Relaxed structures: P4/nmm Ba2OTe(001) on Pnma ScAlO3(100)

4 cells of Ba2OTe(001) on 3 of ScAlO3(100), with [110] along [010]; the film is strained by +3.6% and +0.7% in the plane and −0.7% along its normal. The learned potential PET-MAD placed the film on the substrate, for up to three pairs of terminations. DFT then relaxed up to 6 Å on each side of the interface, with the rest of the substrate held and the rest of the film rigid, and the same atoms of each slab alone.

The strained slab of P4/nmm Ba2OTe(001) alone (32 Ba, 16 O and 16 Te atoms), relaxed in r2SCAN+rVV10:
64
Lattice="0 7.1831 0 -14.7766 0 0 0 0 30.24" pbc="T T F"
Ba -10.086 1.806 6.934
Ba -2.697 1.804 6.933
Ba -13.78 5.395 6.934
Ba -6.392 5.397 6.934
Te -2.696 5.394 7.249
Te -13.776 1.802 7.252
Te -6.391 1.804 7.252
Te -10.083 5.397 7.253
O -10.086 1.808 9.305
O -2.696 1.805 9.304
O -13.78 5.396 9.305
O -6.39 5.398 9.305
Ba -11.926 0.008 10.177
Ba -8.234 0.017 10.179
Ba -4.541 0.004 10.179
Ba -0.847 0 10.179
Ba -11.943 3.597 10.179
Ba -8.248 3.609 10.178
Ba -4.553 3.593 10.179
Ba -0.858 3.591 10.179
O -13.786 1.802 11.033
O -6.398 1.802 11.033
O -10.092 5.393 11.033
O -2.704 5.393 11.033
Te -10.089 1.802 13.119
Te -2.7 1.802 13.119
Te -13.783 5.393 13.119
Te -6.394 5.393 13.119
Ba -13.787 1.802 13.462
Ba -6.399 1.802 13.462
Ba -10.093 5.394 13.462
Ba -2.705 5.394 13.462
Ba -10.095 1.802 16.782
Ba -2.707 1.802 16.782
Ba -13.789 5.393 16.782
Ba -6.401 5.393 16.782
Te -13.789 1.801 17.124
Te -6.4 1.801 17.124
Te -10.094 5.393 17.124
Te -2.706 5.393 17.124
O -10.092 1.802 19.211
O -2.703 1.802 19.211
O -13.786 5.393 19.211
O -6.397 5.393 19.211
Ba -11.948 0.002 20.066
Ba -8.251 0.002 20.061
Ba -4.559 0.002 20.066
Ba -0.863 0.002 20.061
Ba -11.945 3.594 20.061
Ba -8.254 3.593 20.066
Ba -4.557 3.594 20.061
Ba -0.865 3.593 20.066
O -13.776 1.804 20.938
O -6.388 1.804 20.938
O -10.082 5.396 20.938
O -2.694 5.396 20.938
Te -10.082 1.803 22.99
Te -2.694 1.803 22.99
Te -13.776 5.395 22.99
Te -6.388 5.395 22.99
Ba -13.782 1.804 23.307
Ba -6.394 1.804 23.307
Ba -10.088 5.396 23.307
Ba -2.7 5.396 23.307
